Relaxed structures from a DFT study of these cases:
- cleavage on the (11-20) plane of Be (P63/mmc)
- the (11-20) surface of Be (P63/mmc)

They can include metastable forms, forms that only their symmetry keeps from distorting, and reference structures, such as a clean host or a free molecule. Many lattices were held, and may come from another functional. Learned potentials proposed many of the starting structures, and made any amorphous part.

A slab (28 Be atoms), relaxed in r2SCAN with the first 8 atoms held:
28
Lattice="3.5699 0 0 0 3.9197 0 0 0 27.2" pbc="T T F"
Be 0.892 1.307 11.908
Be 2.677 2.613 11.908
Be 2.677 0.653 13.04
Be 0.892 3.266 13.04
Be 0.892 1.307 14.171
Be 2.677 2.613 14.171
Be 2.677 0.653 15.303
Be 0.892 3.266 15.303
Be 2.677 0.644 6.338
Be 0.892 3.276 6.338
Be 0.892 1.329 7.347
Be 2.677 2.591 7.347
Be 2.677 0.655 8.505
Be 0.892 3.265 8.505
Be 0.892 1.308 9.653
Be 2.677 2.612 9.653
Be 2.677 0.647 10.774
Be 0.892 3.273 10.774
Be 0.892 1.313 16.436
Be 2.677 2.607 16.436
Be 2.677 0.652 17.558
Be 0.892 3.268 17.558
Be 0.892 1.305 18.706
Be 2.677 2.615 18.706
Be 2.677 0.631 19.864
Be 0.892 3.288 19.864
Be 0.892 1.316 20.872
Be 2.677 2.604 20.872

A slab (56 Be atoms), relaxed in r2SCAN with the first 16 atoms held:
56
Lattice="3.5699 0 0 0 7.8395 0 0 0 27.2" pbc="T T F"
Be 0.892 1.307 11.908
Be 2.677 2.613 11.908
Be 0.892 5.226 11.908
Be 2.677 6.533 11.908
Be 2.677 0.653 13.039
Be 0.892 3.266 13.039
Be 2.677 4.573 13.039
Be 0.892 7.186 13.039
Be 0.892 1.307 14.171
Be 2.677 2.613 14.171
Be 0.892 5.226 14.171
Be 2.677 6.533 14.171
Be 2.677 0.653 15.302
Be 0.892 3.266 15.302
Be 2.677 4.573 15.302
Be 0.892 7.186 15.302
Be 2.677 0.644 6.338
Be 0.892 3.276 6.338
Be 2.677 4.564 6.338
Be 0.892 7.195 6.338
Be 0.892 1.327 7.348
Be 2.677 2.593 7.348
Be 0.892 5.247 7.348
Be 2.677 6.513 7.348
Be 2.677 0.656 8.504
Be 0.892 3.264 8.504
Be 2.677 4.576 8.504
Be 0.892 7.183 8.504
Be 0.892 1.307 9.652
Be 2.677 2.613 9.652
Be 0.892 5.227 9.652
Be 2.677 6.532 9.652
Be 2.677 0.647 10.774
Be 0.892 3.273 10.774
Be 2.677 4.567 10.774
Be 0.892 7.192 10.774
Be 0.892 1.313 16.436
Be 2.677 2.607 16.436
Be 0.892 5.233 16.436
Be 2.677 6.527 16.436
Be 2.677 0.653 17.558
Be 0.892 3.267 17.558
Be 2.677 4.573 17.558
Be 0.892 7.187 17.558
Be 0.892 1.304 18.706
Be 2.677 2.616 18.706
Be 0.892 5.224 18.706
Be 2.677 6.536 18.706
Be 2.677 0.633 19.862
Be 0.892 3.287 19.862
Be 2.677 4.553 19.862
Be 0.892 7.207 19.862
Be 0.892 1.316 20.872
Be 2.677 2.604 20.872
Be 0.892 5.235 20.872
Be 2.677 6.524 20.872

A slab (56 Be atoms), relaxed in r2SCAN with the first 12 atoms held:
56
Lattice="3.5699 0 0 0 7.8395 0 0 0 28.3" pbc="T T F"
Be 2.676 0.654 13.038
Be 0.891 3.267 13.038
Be 2.676 4.574 13.038
Be 0.891 7.187 13.038
Be 0.891 1.307 14.17
Be 2.676 2.614 14.17
Be 0.891 5.227 14.17
Be 2.676 6.533 14.17
Be 2.676 0.654 15.301
Be 0.891 3.267 15.301
Be 2.676 4.574 15.301
Be 0.891 7.187 15.301
Be 2.676 0.612 6.377
Be 0.891 7.228 6.377
Be 0.891 1.362 7.305
Be 2.676 6.478 7.305
Be 2.676 2.613 7.477
Be 0.891 5.227 7.477
Be 2.676 0.639 8.509
Be 0.891 3.299 8.519
Be 2.676 4.541 8.519
Be 0.891 7.202 8.509
Be 0.891 1.36 9.603
Be 2.676 6.481 9.603
Be 2.676 2.648 9.68
Be 0.891 5.193 9.68
Be 2.676 0.649 10.735
Be 0.891 7.192 10.735
Be 0.891 3.275 10.808
Be 2.676 4.566 10.808
Be 0.891 1.306 11.894
Be 2.676 2.606 11.923
Be 0.891 5.234 11.923
Be 2.676 6.534 11.894
Be 0.891 1.306 16.445
Be 2.676 2.606 16.417
Be 0.891 5.234 16.417
Be 2.676 6.534 16.445
Be 0.891 3.275 17.531
Be 2.676 4.566 17.531
Be 2.676 0.649 17.604
Be 0.891 7.192 17.604
Be 0.891 1.36 18.737
Be 2.676 2.648 18.66
Be 0.891 5.193 18.66
Be 2.676 6.481 18.737
Be 2.676 0.639 19.831
Be 0.891 3.299 19.821
Be 2.676 4.541 19.821
Be 0.891 7.202 19.831
Be 2.676 2.613 20.862
Be 0.891 5.227 20.862
Be 0.891 1.362 21.035
Be 2.676 6.478 21.035
Be 2.676 0.612 21.963
Be 0.891 7.228 21.963
